Relaxed point defects in Cu2HgGeTeSe3 (Cm)

Each is one defect in a periodic cell, named by the atoms that it adds and removes. Nearby atoms may have rearranged, and its site needn't be the most stable one. Unless it was free, the lattice is the bulk crystal's, which may come from another functional.

One Cu vacancy (Cu11Ge6Hg6Se18Te6), relaxed in r2SCAN+rVV10:
47
Lattice="-4.0855 -8.2805 5.6118 4.0855 -8.2805 -5.6118 12.462 4.1403 0.0009" pbc="T T T"
Se 6.119 -5.937 -4.475
Se 10.336 -6.376 -4.395
Se 14.494 -6.075 -4.382
Hg 6.173 -8.138 -2.995
Ge 10.268 -8.261 -2.868
Ge 6.133 -4.137 -2.919
Hg 10.351 -4.135 -2.883
Ge 14.369 -4.132 -2.931
Hg 14.388 -8.273 -2.811
Se 4.239 -12.43 -1.387
Se 8.353 -8.287 -1.4
Se 4.254 -4.121 -1.397
Se 8.404 -0.006 -1.363
Te 3.954 -8.275 -1.307
Se 12.549 -4.194 -1.349
Te 12.282 -0.006 -1.276
Te 12.197 -8.498 -1.164
Te 8.12 -4.132 -1.238
Cu 12.484 -6.224 -0.067
Cu 12.486 2.227 -0.054
Cu 4.163 -10.467 -0.02
Cu 8.339 -10.226 0.041
Cu 0.011 -6.352 0.003
Cu 8.325 -6.352 0.017
Cu 4.182 -6.08 -0.02
Cu 4.173 -2.176 0.006
Cu 8.347 1.956 0.01
Cu 4.163 -14.358 0.058
Cu 8.329 -1.943 0.059
Se 10.432 -10.595 1.142
Se 2.086 -10.505 1.205
Se 6.225 -10.179 1.205
Se 6.23 -6.36 1.229
Se 10.409 -6.094 1.202
Se 2.091 -6.031 1.193
Se 10.404 -2.259 1.246
Se 2.077 -2.211 1.205
Se 6.224 -1.888 1.239
Hg 10.418 -8.412 2.653
Hg 2.114 -8.272 2.709
Ge 6.169 -8.277 2.704
Ge 10.294 -4.198 2.704
Ge 2.006 -4.12 2.686
Hg 6.369 -4.131 2.804
Te -0.124 -8.265 4.334
Te 4.028 -4.133 4.328
Se 8.536 -4.043 4.291
